Relaxed structures from a DFT study of La in place of Hf paired with a vacancy of O at the 180° domain wall on (100) in polar orthorhombic (Pca21) Hf0.5Zr0.5O2

They can include metastable forms and reference structures, such as a clean host or a free molecule. Learned potentials proposed many of the starting structures, and made any amorphous part.

The defect with the wall at one place (Hf31LaO127Zr32, charge +1), relaxed in r2SCAN+rVV10:
191
Lattice="5.0629 5.039 0 -5.0629 5.039 0 0.1845 -0.3159 42.0486" pbc="T T T"
O -1.263 3.923 0.136
O 3.799 3.923 0.137
O -3.841 6.157 0.485
O 1.222 6.157 0.486
Hf -0.19 2.461 1.173
Hf -0.189 7.5 1.173
Zr -2.677 4.805 1.489
Zr 2.385 4.804 1.489
O -1.008 5.893 2.127
O 4.055 5.893 2.127
O 1.111 3.411 2.494
O 1.111 8.45 2.494
O -1.418 3.451 2.742
O -1.418 8.49 2.743
O -3.484 5.799 3.212
O 1.579 5.799 3.212
Hf -0.166 4.779 3.793
Hf -0.166 9.818 3.793
Zr 2.385 2.406 4.107
Zr 2.385 7.445 4.107
O -0.888 1.396 4.697
O -0.888 6.435 4.697
O 1.117 3.778 5.133
O 1.117 8.817 5.133
O -1.397 3.773 5.357
O 3.666 3.773 5.357
O -3.406 6.452 5.865
O 1.657 6.452 5.865
Hf -0.146 2.406 6.412
Hf -0.146 7.445 6.412
Zr -2.668 4.761 6.731
Zr 2.394 4.761 6.731
O -0.846 5.757 7.299
O 4.217 5.757 7.299
O 1.138 3.372 7.769
O 1.138 8.411 7.769
O -1.382 3.376 7.977
O -1.382 8.415 7.977
O -3.388 5.723 8.498
O 1.675 5.723 8.498
Hf -0.124 4.72 9.03
Hf -0.124 9.759 9.03
Zr 2.409 2.375 9.35
Zr 2.409 7.414 9.35
O -0.844 1.35 9.927
O -0.845 6.389 9.927
O 1.144 3.733 10.395
O 1.144 8.772 10.395
O -1.366 3.723 10.613
O 3.697 3.723 10.612
O -3.385 6.406 11.102
O 1.677 6.405 11.102
Hf -0.115 2.345 11.652
Hf -0.115 7.383 11.652
Zr -2.649 4.723 11.97
Zr 2.414 4.723 11.97
O -0.873 5.735 12.581
O 4.189 5.735 12.58
O 1.164 3.336 13.009
O 1.164 8.375 13.007
O -1.351 8.366 13.25
O -1.351 3.328 13.251
O -3.483 5.751 13.669
O 1.579 5.751 13.669
Hf -0.07 4.655 14.275
Hf -0.07 9.694 14.274
Zr 2.433 2.314 14.586
Zr 2.434 7.351 14.585
O -1.22 5.987 15.276
O 3.842 5.984 15.274
O -3.727 3.768 15.63
O 1.336 3.77 15.634
O -1.157 3.513 15.879
O -1.158 8.551 15.878
O 1.406 1.304 16.251
O 1.407 6.341 16.251
Zr -2.256 4.971 16.894
Zr 2.809 4.972 16.895
Hf 0.245 2.634 17.212
Hf 0.243 7.669 17.207
O -1.395 1.529 17.854
O -1.396 6.563 17.861
O -3.535 3.949 18.255
O 1.528 3.953 18.267
O 4.076 3.95 18.497
O -0.989 3.954 18.505
O 1.054 1.548 18.942
O 1.047 6.589 18.947
Zr -2.238 2.557 19.51
Zr -2.235 7.595 19.507
Hf -4.767 4.933 19.828
Hf 0.291 4.938 19.84
O -1.491 5.926 20.44
O 3.561 5.907 20.412
O -3.521 3.564 20.888
O 1.546 3.561 20.913
O -0.967 3.538 21.114
O -0.97 8.564 21.107
O 1.017 0.901 21.586
O 1.026 5.923 21.608
Zr -2.242 4.901 22.132
Zr 2.842 4.905 22.118
Hf 0.317 2.575 22.454
Hf 0.291 7.592 22.466
O -1.476 1.559 23.003
O -1.488 6.56 23.097
O -3.524 3.895 23.497
O 1.571 3.917 23.575
O -0.974 3.945 23.734
O 4.094 3.934 23.696
O 1.056 1.535 24.21
O 0.981 6.571 24.273
Zr -2.216 2.513 24.709
Zr -2.194 7.587 24.774
Hf 0.35 4.805 25.108
Hf -4.791 4.937 25.052
O 3.605 5.959 25.654
O -1.389 6.047 26.032
O -3.461 3.582 26.071
O 1.548 3.356 26.193
O -0.966 3.504 26.313
O -1.031 8.692 26.256
O 1.179 5.648 26.787
O 0.995 0.802 26.885
Zr -2.348 4.706 27.344
Zr 2.886 4.89 27.447
Hf 0.32 2.546 27.735
La 0.242 7.417 27.657
O -1.477 1.573 28.307
O 1.554 3.861 28.852
O -3.483 3.955 28.913
O -0.945 4.02 28.911
O 3.997 3.773 29.113
O 1.101 1.498 29.447
O 1.166 6.472 29.596
Zr -2.211 2.566 30.087
Zr 2.691 2.623 30.274
Hf -4.769 4.864 30.41
Hf 0.304 4.905 30.418
O -1.471 5.934 30.751
O 3.598 5.914 30.954
O -3.526 3.523 31.482
O -0.972 3.559 31.641
O 1.516 3.577 31.55
O -0.979 8.618 31.727
O 1.084 0.931 32.069
O 0.985 5.902 32.185
Zr -2.235 4.898 32.719
Zr 2.83 4.95 32.775
Hf 0.302 2.557 33.09
Hf 0.308 7.596 33.066
O -1.521 6.605 33.515
O -1.492 1.585 33.571
O -3.487 3.934 34.088
O 1.568 3.914 34.119
O -0.949 3.918 34.29
O 4.11 3.906 34.319
O 1.019 1.523 34.751
O 1.028 6.583 34.777
Zr -2.211 2.547 35.382
Zr 2.85 2.532 35.368
Hf -4.74 4.881 35.692
Hf 0.33 4.888 35.687
O -1.481 5.873 36.183
O 3.583 5.882 36.194
O -3.486 3.517 36.72
O 1.58 3.509 36.719
O -0.934 3.524 36.937
O -0.935 8.56 36.944
O 1.071 0.865 37.362
O 1.068 5.898 37.369
Zr -2.206 4.89 37.999
Zr 2.857 4.886 37.999
Hf 0.347 2.51 38.31
Hf 0.345 7.548 38.311
O -1.402 1.498 38.847
O -1.403 6.538 38.846
O -3.464 3.846 39.331
O 1.598 3.845 39.334
O -0.93 3.881 39.578
O 4.133 3.879 39.581
O 1.193 1.395 39.929
O 1.192 6.435 39.932
Zr -2.208 2.493 40.614
Zr 2.854 2.492 40.617
Hf -4.693 4.835 40.93
Hf 0.37 4.835 40.931
O -1.035 1.144 41.572
O -1.036 6.182 41.572
O 1.448 3.371 41.938
O 1.448 8.41 41.937

The defect with the wall at one place (Hf31LaO127Zr32, charge +1), relaxed in r2SCAN+rVV10:
191
Lattice="5.0629 5.039 0 -5.0629 5.039 0 0.1845 -0.3159 42.0486" pbc="T T T"
O -1.284 3.868 0.11
O 3.779 3.869 0.11
O -3.86 6.114 0.459
O 1.203 6.115 0.458
Hf -0.185 2.437 1.124
Hf -0.185 7.476 1.123
Zr -2.674 4.792 1.426
Zr 2.389 4.793 1.427
O -1.019 5.89 2.109
O 4.044 5.892 2.113
O 1.101 3.427 2.466
O 1.101 8.465 2.468
O -1.419 3.452 2.719
O -1.42 8.491 2.715
O -3.482 5.817 3.192
O 1.581 5.817 3.192
Hf -0.179 4.816 3.739
Hf -0.177 9.85 3.737
Zr 2.373 2.437 4.049
Zr 2.37 7.478 4.052
O -0.888 1.436 4.678
O -0.886 6.487 4.664
O 1.105 3.824 5.11
O 1.105 8.865 5.114
O -1.417 3.828 5.323
O 3.65 3.835 5.322
O -3.416 6.518 5.858
O 1.656 6.523 5.857
Hf -0.159 2.475 6.352
Hf -0.155 7.518 6.359
Zr -2.684 4.826 6.683
Zr 2.381 4.821 6.67
O -0.834 5.807 7.226
O 4.191 5.84 7.284
O 1.115 3.463 7.754
O 1.108 8.508 7.77
O -1.4 3.455 7.939
O -1.407 8.481 7.927
O -3.369 5.809 8.508
O 1.685 5.814 8.496
Hf -0.154 4.826 8.946
Hf 4.903 4.839 8.976
Zr 2.373 2.51 9.301
Zr 2.416 7.51 9.3
O -0.894 6.477 9.806
O -0.671 1.584 9.875
O 1.093 3.925 10.44
O 1.094 8.891 10.402
O 3.625 3.961 10.511
O -1.42 3.942 10.609
O 1.959 6.581 11.106
O -3.241 6.648 11.211
Hf -0.124 2.588 11.624
La -0.19 7.303 11.802
Zr -2.873 4.778 11.875
Zr 2.472 4.845 11.957
O -0.789 0.916 12.575
O 1.11 3.518 13.111
O -1.362 3.887 13.166
O 1.145 8.612 13.162
O 3.61 3.676 13.355
O 1.471 5.99 13.625
O -3.322 5.909 13.729
Hf 4.96 4.946 14.335
Hf -0.039 4.816 14.465
Zr 2.383 2.534 14.645
Zr 2.395 7.622 14.626
O -0.829 6.594 14.985
O -0.832 1.618 15.148
O -3.897 3.941 15.704
O 1.171 3.921 15.762
O -1.374 3.907 15.898
O 3.71 3.917 15.909
O 1.677 6.581 16.306
O 1.675 1.561 16.403
Hf -0.103 7.624 16.934
Hf -0.127 2.56 16.991
Zr -2.655 4.918 17.291
Zr 2.43 4.908 17.31
O -0.801 5.917 17.745
O -0.818 0.876 17.807
O 1.151 3.532 18.331
O 1.142 8.562 18.304
O -1.367 3.562 18.507
O 3.699 3.554 18.508
O -3.349 5.893 19.032
O 1.707 5.915 19.008
Hf -0.112 4.925 19.576
Hf 4.95 4.912 19.592
Zr -2.639 2.572 19.921
Zr 2.42 2.569 19.918
O -0.805 1.575 20.429
O -0.801 6.618 20.419
O -3.902 3.962 20.935
O 1.158 3.973 20.933
O -1.358 3.948 21.124
O 3.705 3.944 21.128
O 1.71 6.644 21.645
O 1.709 1.609 21.651
Hf -0.101 2.607 22.207
Hf -0.1 7.641 22.208
Zr -2.631 4.947 22.534
Zr 2.432 4.946 22.535
O -0.811 0.924 23.064
O -0.811 5.96 23.062
O 1.168 3.576 23.555
O 1.168 8.614 23.553
O -1.345 3.597 23.762
O 3.718 3.596 23.763
O -3.36 5.947 24.249
O 1.7 5.949 24.247
Hf -0.093 4.967 24.831
Hf 4.97 4.968 24.83
Zr -2.628 2.59 25.155
Zr 2.435 2.59 25.155
O -0.851 1.583 25.717
O -0.85 6.622 25.717
O -3.88 3.978 26.166
O 1.183 3.979 26.167
O -1.331 3.982 26.404
O 3.732 3.982 26.404
O 1.595 1.554 26.811
O 1.595 6.593 26.811
Hf -0.051 2.654 27.454
Hf -0.051 7.693 27.453
Zr -2.617 4.992 27.771
Zr 2.446 4.992 27.771
O -1.21 1.32 28.414
O -1.211 6.359 28.414
O 1.35 3.529 28.789
O 1.35 8.568 28.788
O -1.145 3.785 29.034
O 3.918 3.785 29.034
O -3.65 5.998 29.394
O 1.413 5.998 29.394
Zr -2.24 2.324 30.078
Zr -2.24 7.363 30.078
Hf 0.262 4.664 30.391
Hf 0.262 9.703 30.391
O -1.387 5.761 31.001
O 3.675 5.761 31.001
O 1.539 3.331 31.414
O 1.539 8.37 31.414
O -0.975 3.344 31.66
O -0.975 8.383 31.66
O 1.066 0.699 32.086
O 1.066 5.738 32.086
Zr -2.228 4.724 32.696
Zr 2.835 4.724 32.696
Hf 0.302 2.343 33.012
Hf 0.302 7.382 33.012
O -1.483 6.398 33.572
O 3.579 6.398 33.572
O -3.512 3.718 34.05
O 1.551 3.718 34.05
O -0.962 3.726 34.28
O 4.101 3.726 34.28
O 1.039 1.339 34.733
O 1.039 6.378 34.733
Zr -2.226 2.367 35.319
Zr -2.226 7.406 35.319
Hf -4.752 4.714 35.633
Hf 0.311 4.714 35.633
O -1.474 5.727 36.187
O 3.589 5.727 36.187
O -3.498 3.373 36.682
O 1.565 3.373 36.682
O -0.955 3.368 36.917
O -0.955 8.407 36.917
O 1.056 0.722 37.344
O 1.056 5.761 37.343
Zr -2.216 4.761 37.943
Zr 2.847 4.761 37.943
Hf 0.333 2.381 38.255
Hf 0.333 7.42 38.255
O -1.415 1.37 38.846
O -1.415 6.409 38.846
O -3.49 3.736 39.296
O 1.573 3.736 39.296
O -0.949 3.77 39.554
O 4.114 3.77 39.554
O 1.175 1.304 39.916
O 1.175 6.343 39.915
Zr -2.231 2.399 40.568
Zr 2.832 2.4 40.567
Hf -4.725 4.755 40.871
Hf 0.338 4.755 40.87
O -1.052 1.076 41.574
O -1.052 6.115 41.573
O 1.433 3.325 41.906
O 1.433 8.364 41.907

The defect with the wall at one place (Hf31LaO127Zr32, charge +1), relaxed in r2SCAN+rVV10:
191
Lattice="5.0629 5.039 0 -5.0629 5.039 0 0.1845 -0.3159 42.0486" pbc="T T T"
O -1.258 3.908 0.127
O 3.805 3.908 0.127
O -3.836 6.14 0.481
O 1.227 6.14 0.481
Hf -0.182 2.446 1.154
Hf -0.182 7.484 1.154
Zr -2.669 4.789 1.47
Zr 2.394 4.789 1.47
O -1.002 5.88 2.124
O 4.061 5.88 2.124
O 1.12 3.396 2.484
O 1.12 8.435 2.484
O -1.409 3.436 2.734
O -1.409 8.474 2.734
O -3.474 5.782 3.208
O 1.588 5.782 3.208
Hf -0.156 4.764 3.776
Hf -0.156 9.803 3.775
Zr 2.396 2.389 4.087
Zr 2.396 7.428 4.087
O -0.879 1.377 4.693
O -0.88 6.415 4.693
O 1.127 3.759 5.124
O 1.127 8.797 5.124
O -1.386 3.756 5.349
O 3.677 3.756 5.349
O -3.396 6.435 5.861
O 1.667 6.435 5.861
Hf -0.135 2.388 6.395
Hf -0.134 7.427 6.395
Zr -2.658 4.744 6.712
Zr 2.405 4.743 6.712
O -0.835 5.741 7.296
O 4.227 5.741 7.295
O 1.149 3.355 7.761
O 1.149 8.395 7.76
O -1.37 3.357 7.97
O -1.37 8.395 7.97
O -3.376 5.704 8.494
O 1.686 5.704 8.494
Hf -0.112 4.703 9.013
Hf -0.112 9.742 9.013
Zr 2.42 2.358 9.333
Zr 2.421 7.395 9.332
O -0.832 1.331 9.922
O -0.836 6.366 9.926
O 1.155 3.713 10.39
O 1.155 8.75 10.384
O -1.353 3.706 10.606
O 3.708 3.707 10.605
O -3.373 6.388 11.1
O 1.69 6.385 11.099
Hf -0.102 2.326 11.637
Hf -0.103 7.364 11.634
Zr -2.636 4.704 11.951
Zr 2.426 4.703 11.956
O -0.862 5.721 12.588
O 4.204 5.717 12.576
O 1.176 3.315 13.01
O 1.179 8.354 12.992
O -1.338 3.308 13.243
O -1.337 8.345 13.238
O -3.458 5.725 13.67
O 1.592 5.728 13.673
Hf -0.063 4.637 14.262
Hf -0.053 9.668 14.253
Zr 2.451 2.293 14.571
Zr 2.449 7.333 14.57
O -1.185 5.976 15.304
O 3.863 5.955 15.269
O -3.72 3.745 15.606
O 1.351 3.759 15.635
O -1.146 3.485 15.873
O -1.152 8.513 15.865
O 1.434 1.301 16.245
O 1.45 6.334 16.267
Zr -2.257 4.943 16.885
Zr 2.837 4.945 16.867
Hf 0.272 2.627 17.198
Hf 0.237 7.624 17.2
O -1.33 1.477 17.86
O -1.378 6.495 17.948
O -3.554 3.924 18.2
O 1.539 3.953 18.287
O -0.998 3.939 18.486
O 4.07 3.931 18.459
O 1.113 1.536 18.921
O 1.036 6.57 18.967
Zr -2.237 2.53 19.455
Zr -2.214 7.607 19.526
Hf 0.317 4.857 19.844
Hf -4.826 4.993 19.782
O 3.625 6.025 20.448
O -3.496 3.628 20.791
O -1.382 6.095 20.797
O 1.505 3.407 20.914
O -1.065 8.739 21.013
O -0.999 3.553 21.063
O 1.187 5.721 21.492
O 0.998 0.856 21.614
Zr -2.378 4.744 22.084
Zr 2.863 4.935 22.198
La 0.216 7.457 22.401
Hf 0.292 2.586 22.47
O -1.488 1.607 23.067
O 1.526 3.898 23.584
O -3.51 3.991 23.652
O -0.971 4.062 23.657
O 3.971 3.812 23.862
O 1.081 1.534 24.186
O 1.149 6.505 24.332
Zr -2.232 2.607 24.832
Zr 2.665 2.66 25.017
Hf -4.794 4.905 25.154
Hf 0.279 4.944 25.161
O -1.494 5.974 25.498
O 3.574 5.953 25.702
O -3.551 3.564 26.225
O 1.492 3.618 26.292
O -0.995 3.597 26.383
O -1.003 8.656 26.469
O 1.059 0.971 26.815
O 0.959 5.942 26.93
Zr -2.257 4.937 27.463
Zr 2.808 4.987 27.518
Hf 0.277 2.597 27.835
Hf 0.283 7.637 27.81
O -1.523 1.629 28.31
O -1.552 6.649 28.255
O -3.509 3.974 28.835
O 1.546 3.953 28.867
O -0.97 3.961 29.026
O 4.089 3.949 29.055
O 0.984 1.566 29.505
O 0.991 6.626 29.532
Zr -2.234 2.585 30.121
Zr 2.828 2.57 30.106
Hf -4.767 4.92 30.44
Hf 0.303 4.926 30.434
O -1.528 5.895 30.91
O 3.536 5.904 30.92
O -3.511 3.546 31.472
O 1.555 3.538 31.471
O -0.957 3.551 31.657
O -0.959 8.587 31.664
O 1.009 0.88 32.143
O 1.006 5.914 32.149
Zr -2.227 4.908 32.732
Zr 2.835 4.904 32.732
Hf 0.31 2.559 33.057
Hf 0.309 7.597 33.058
O -1.504 1.567 33.546
O -1.505 6.606 33.546
O -3.494 3.913 34.092
O 1.569 3.913 34.095
O -0.952 3.909 34.288
O 4.111 3.907 34.291
O 1.023 1.528 34.762
O 1.022 6.568 34.764
Zr -2.21 2.524 35.353
Zr 2.852 2.524 35.355
Hf -4.734 4.876 35.671
Hf 0.329 4.876 35.672
O -1.478 5.865 36.185
O 3.585 5.866 36.186
O -3.482 3.505 36.709
O 1.581 3.505 36.71
O -0.932 3.508 36.928
O -0.932 8.547 36.929
O 1.072 0.849 37.36
O 1.071 5.887 37.361
Zr -2.202 4.875 37.979
Zr 2.861 4.875 37.979
Hf 0.35 2.499 38.291
Hf 0.35 7.538 38.291
O -1.397 1.485 38.841
O -1.397 6.524 38.841
O -3.46 3.831 39.322
O 1.603 3.832 39.323
O -0.925 3.868 39.57
O 4.138 3.868 39.57
O 1.196 1.384 39.926
O 1.196 6.423 39.926
Zr -2.201 2.477 40.596
Zr 2.861 2.477 40.596
Hf -4.687 4.82 40.911
Hf 0.376 4.82 40.911
O -1.031 1.127 41.568
O -1.031 6.166 41.568
O 1.453 3.357 41.928
O 1.453 8.396 41.928

The defect with the wall at one place (Hf31LaO127Zr32, charge +1), relaxed in r2SCAN+rVV10:
191
Lattice="5.0629 5.039 0 -5.0629 5.039 0 0.1845 -0.3159 42.0486" pbc="T T T"
O -1.264 3.903 0.129
O 3.799 3.903 0.129
O -3.84 6.15 0.468
O 1.223 6.15 0.468
Hf -0.169 2.468 1.157
Hf -0.169 7.507 1.157
Zr -2.659 4.822 1.462
Zr 2.403 4.822 1.463
O -0.999 5.914 2.123
O 4.064 5.914 2.123
O 1.123 3.447 2.482
O 1.123 8.486 2.482
O -1.4 3.479 2.736
O -1.4 8.518 2.736
O -3.467 5.841 3.2
O 1.596 5.841 3.2
Hf -0.155 4.83 3.773
Hf -0.155 9.869 3.773
Zr 2.396 2.453 4.087
Zr 2.396 7.492 4.087
O -0.869 1.454 4.69
O -0.87 6.493 4.69
O 1.133 3.84 5.123
O 1.133 8.879 5.123
O -1.385 3.84 5.346
O 3.677 3.84 5.346
O -3.393 6.525 5.864
O 1.67 6.524 5.864
Hf -0.129 2.489 6.392
Hf -0.129 7.528 6.392
Zr -2.651 4.837 6.712
Zr 2.412 4.837 6.712
O -0.831 0.806 7.289
O -0.831 5.845 7.29
O 1.148 3.469 7.765
O 1.148 8.508 7.764
O -1.367 3.469 7.966
O -1.367 8.508 7.966
O -3.361 5.822 8.501
O 1.702 5.821 8.501
Hf -0.113 4.838 9.01
Hf 4.95 4.838 9.009
Zr 2.422 2.485 9.335
Zr 2.423 7.523 9.334
O -0.81 1.485 9.911
O -0.812 6.522 9.912
O -3.902 3.863 10.39
O 1.161 3.864 10.394
O -1.355 3.864 10.59
O 3.708 3.864 10.589
O -3.351 6.555 11.126
O 1.712 6.553 11.124
Hf -0.099 2.504 11.631
Hf -0.098 7.545 11.628
Zr -2.63 4.852 11.951
Zr 2.433 4.851 11.953
O -0.812 0.83 12.544
O -0.812 5.874 12.55
O 1.17 3.485 13.02
O 1.17 8.527 13.01
O -1.341 3.49 13.22
O -1.341 8.524 13.224
O -3.351 5.845 13.734
O 1.705 5.845 13.729
Hf -0.09 4.862 14.249
Hf 4.976 4.859 14.253
Zr 2.444 2.49 14.576
Zr 2.44 7.533 14.571
O -0.832 1.473 15.201
O -0.85 6.492 15.224
O -3.874 3.868 15.618
O 1.19 3.874 15.637
O -1.324 3.878 15.855
O 3.741 3.873 15.852
O 1.633 1.472 16.322
O 1.644 6.507 16.3
Hf -0.054 2.543 16.865
Hf -0.049 7.573 16.882
Zr -2.596 4.885 17.199
Zr 2.451 4.869 17.186
O -1.118 1.159 17.92
O -1.136 6.217 17.987
O 1.328 8.48 18.208
O 1.346 3.402 18.27
O -1.16 3.676 18.473
O 3.897 3.677 18.456
O 1.441 5.853 18.843
O -3.534 5.843 18.928
Zr -2.248 2.208 19.458
Zr -2.22 7.275 19.527
Hf 0.274 4.497 19.824
Hf 0.18 9.68 19.768
O 3.726 5.787 20.511
O -1.331 5.799 20.824
O 1.524 8.318 20.782
O 1.449 3.072 20.861
O -1.102 8.439 21.03
O -1.031 3.252 21.067
O 1.218 5.452 21.417
O -4.055 5.589 21.618
Zr -2.408 4.44 22.064
Zr 2.861 4.681 22.203
La 0.182 7.133 22.416
Hf 0.28 2.276 22.453
O 3.575 6.373 23.093
O 1.512 3.623 23.548
O -3.529 3.71 23.645
O -0.983 3.808 23.656
O -1.098 8.601 23.868
O 1.081 1.272 24.182
O 1.171 6.227 24.321
Zr -2.241 2.378 24.836
Zr 2.645 2.426 25.013
Hf 0.254 9.702 25.149
Hf 0.26 4.699 25.157
O -1.492 5.753 25.489
O 3.579 5.735 25.713
O 1.503 8.386 26.223
O 1.483 3.406 26.286
O -1.011 3.381 26.386
O -1.018 8.438 26.47
O 1.056 0.767 26.811
O 0.944 5.735 26.926
Zr -2.265 4.745 27.46
Zr 2.801 4.793 27.512
Hf 0.268 2.395 27.835
Hf 0.274 7.434 27.807
O -1.533 1.437 28.314
O -1.561 6.456 28.258
O -3.521 3.791 28.83
O 1.533 3.769 28.862
O -0.977 3.777 29.026
O 4.082 3.767 29.054
O 0.98 1.388 29.506
O 0.987 6.45 29.531
Zr -2.247 2.423 30.12
Zr -2.248 7.448 30.107
Hf -4.781 4.752 30.44
Hf 0.291 4.758 30.433
O -1.535 5.739 30.909
O 3.529 5.748 30.921
O 1.546 3.39 31.471
O 1.543 8.436 31.472
O -0.971 3.401 31.659
O -0.973 8.438 31.666
O 0.994 0.738 32.142
O 0.991 5.771 32.148
Zr -2.235 4.779 32.73
Zr 2.827 4.776 32.731
Hf 0.301 2.424 33.056
Hf 0.3 7.461 33.057
O -1.518 1.443 33.548
O -1.519 6.482 33.547
O -3.507 3.796 34.09
O 1.555 3.795 34.092
O -0.96 3.792 34.288
O 4.103 3.791 34.291
O 1.017 1.417 34.762
O 1.017 6.457 34.764
Zr -2.224 2.427 35.353
Zr 2.838 2.427 35.355
Hf -4.747 4.774 35.672
Hf 0.315 4.774 35.672
O -1.486 5.775 36.186
O 3.577 5.776 36.186
O -3.491 3.421 36.709
O 1.572 3.421 36.71
O -0.946 3.424 36.93
O -0.947 8.463 36.931
O 1.056 0.771 37.361
O 1.056 5.809 37.361
Zr -2.21 4.809 37.978
Zr 2.853 4.809 37.979
Hf 0.341 2.432 38.291
Hf 0.341 7.471 38.291
O -1.411 1.423 38.85
O -1.411 6.461 38.849
O -3.477 3.785 39.318
O 1.586 3.785 39.319
O -0.936 3.814 39.572
O 4.127 3.814 39.572
O 1.187 1.346 39.926
O 1.187 6.385 39.926
Zr -2.219 2.442 40.602
Zr 2.844 2.442 40.602
Hf -4.707 4.796 40.907
Hf 0.356 4.796 40.907
O -1.035 1.116 41.58
O -1.035 6.155 41.58
O 1.451 3.36 41.926
O 1.451 8.398 41.926

The defect with the wall at one place (Hf31LaO127Zr32, charge +1), relaxed in r2SCAN+rVV10:
191
Lattice="5.0629 5.039 0 -5.0629 5.039 0 0.1845 -0.3159 42.0486" pbc="T T T"
O -1.28 3.891 0.126
O 3.783 3.891 0.127
O -3.854 6.133 0.468
O 1.209 6.133 0.468
Hf -0.187 2.447 1.152
Hf -0.187 7.486 1.152
Zr -2.672 4.799 1.46
Zr 2.391 4.799 1.46
O -1.006 5.886 2.128
O 4.057 5.886 2.128
O 1.12 3.408 2.478
O 1.12 8.447 2.478
O -1.405 3.447 2.734
O -1.405 8.486 2.734
O -3.471 5.8 3.203
O 1.592 5.8 3.203
Hf -0.148 4.778 3.773
Hf -0.148 9.817 3.773
Zr 2.41 2.402 4.085
Zr 2.409 7.441 4.085
O -0.861 1.397 4.696
O -0.86 6.436 4.696
O 1.148 3.78 5.122
O 1.148 8.819 5.122
O -1.367 3.779 5.348
O 3.696 3.779 5.348
O -3.37 6.459 5.867
O 1.692 6.459 5.867
Hf -0.106 2.42 6.394
Hf -0.106 7.458 6.394
Zr -2.625 4.771 6.714
Zr 2.438 4.771 6.713
O -0.797 5.768 7.296
O 4.266 5.768 7.296
O 1.183 3.39 7.766
O 1.183 8.429 7.766
O -1.334 3.39 7.967
O -1.335 8.429 7.967
O -3.323 5.738 8.51
O 1.74 5.738 8.51
Hf -0.071 4.744 9.012
Hf -0.071 9.784 9.012
Zr 2.47 2.396 9.339
Zr 2.471 7.435 9.338
O -0.761 1.392 9.915
O -0.76 6.431 9.915
O 1.209 3.764 10.399
O 1.209 8.804 10.4
O -1.303 3.765 10.59
O 3.76 3.765 10.59
O -3.284 6.452 11.141
O 1.778 6.453 11.14
Hf -0.042 2.394 11.634
Hf -0.042 7.434 11.632
Zr -2.568 4.744 11.959
Zr 2.497 4.746 11.96
O -0.725 0.701 12.544
O -0.73 5.743 12.541
O 1.24 3.363 13.025
O 1.238 8.402 13.028
O -1.276 3.362 13.213
O -1.277 8.401 13.215
O -3.259 5.707 13.768
O 1.801 5.71 13.763
Hf -0.015 4.723 14.248
Hf -0.011 9.756 14.257
Zr 2.529 2.368 14.577
Zr 2.521 7.415 14.583
O -0.71 1.358 15.179
O -0.711 6.402 15.174
O 1.262 3.734 15.646
O -3.795 3.743 15.659
O -1.249 3.748 15.84
O 3.824 3.741 15.844
O -3.244 6.421 16.392
O 1.822 6.419 16.372
Hf 0.011 2.377 16.865
Hf 0.019 7.406 16.881
Zr -2.502 4.737 17.217
Zr 2.53 4.706 17.188
O -0.681 5.735 17.822
O -0.735 0.732 17.858
O 1.295 3.327 18.265
O 1.31 8.379 18.283
O -1.195 3.35 18.449
O -1.225 8.343 18.468
O 1.832 5.676 18.945
O -3.235 5.719 19.035
Hf 0.05 4.679 19.509
Hf 0.028 9.765 19.483
Zr 2.546 2.387 19.849
Zr 2.634 7.353 19.78
O -0.458 1.274 20.646
O -0.968 6.086 20.581
O -3.69 3.768 20.849
O 1.271 3.687 20.915
O 3.803 3.827 20.985
O -1.183 3.573 21.061
O 1.789 6.303 21.349
O -2.941 6.661 22.015
Zr -2.432 4.725 22.149
Zr 2.669 4.843 22.341
La 0.045 7.389 22.322
Hf 0.156 2.452 22.385
O -1.446 1.408 23.175
O -1.074 3.927 23.622
O 1.37 3.859 23.587
O -3.636 3.964 23.6
O 3.858 3.694 23.87
O 1.065 6.39 24.201
O 0.83 1.506 24.259
Zr -2.334 2.509 24.8
Zr 2.503 2.534 24.957
Hf 0.111 9.873 25.141
Hf 0.172 4.867 25.15
O -1.619 5.873 25.429
O 3.408 5.863 25.725
O 1.39 8.511 26.179
O 1.379 3.527 26.274
O -1.113 3.512 26.355
O -1.132 8.566 26.459
O 0.932 0.868 26.821
O 0.828 5.868 26.879
Zr -2.38 4.846 27.439
Zr 2.691 4.893 27.506
Hf 0.162 2.51 27.815
Hf 0.163 7.56 27.78
O -1.666 6.558 28.228
O -1.632 1.541 28.3
O -3.622 3.889 28.811
O 1.427 3.869 28.85
O -1.083 3.88 29.009
O 3.979 3.864 29.045
O 0.878 1.488 29.493
O 0.888 6.54 29.499
Zr -2.341 2.505 30.1
Zr 2.719 2.489 30.089
Hf -4.871 4.843 30.425
Hf 0.2 4.848 30.416
O -1.625 5.824 30.894
O 3.44 5.832 30.908
O 1.46 3.47 31.456
O 1.454 8.516 31.454
O -1.055 3.479 31.645
O -1.056 8.516 31.655
O 0.916 0.812 32.128
O 0.913 5.848 32.128
Zr -2.317 4.845 32.717
Zr 2.745 4.842 32.718
Hf 0.224 2.495 33.042
Hf 0.222 7.532 33.044
O -1.587 1.502 33.536
O -1.588 6.541 33.534
O -3.576 3.852 34.078
O 1.486 3.852 34.082
O -1.031 3.85 34.281
O 4.032 3.847 34.285
O 0.949 1.47 34.748
O 0.949 6.509 34.749
Zr -2.286 2.47 35.342
Zr 2.776 2.47 35.344
Hf -4.806 4.821 35.661
Hf 0.257 4.821 35.662
O -1.542 5.819 36.178
O 3.521 5.82 36.179
O -3.546 3.46 36.699
O 1.517 3.46 36.7
O -0.997 3.461 36.926
O -0.998 8.501 36.927
O 1.012 0.806 37.349
O 1.011 5.844 37.35
Zr -2.26 4.837 37.972
Zr 2.803 4.838 37.972
Hf 0.298 2.461 38.284
Hf 0.298 7.5 38.283
O -1.443 1.441 38.843
O -1.444 6.48 38.842
O -3.508 3.794 39.314
O 1.554 3.794 39.315
O -0.971 3.831 39.571
O 4.092 3.831 39.571
O 1.156 1.352 39.917
O 1.156 6.392 39.917
Zr -2.242 2.442 40.596
Zr 2.821 2.442 40.596
Hf -4.727 4.794 40.904
Hf 0.336 4.794 40.904
O -1.059 1.109 41.577
O -1.059 6.148 41.577
O 1.43 3.349 41.922
O 1.43 8.388 41.922
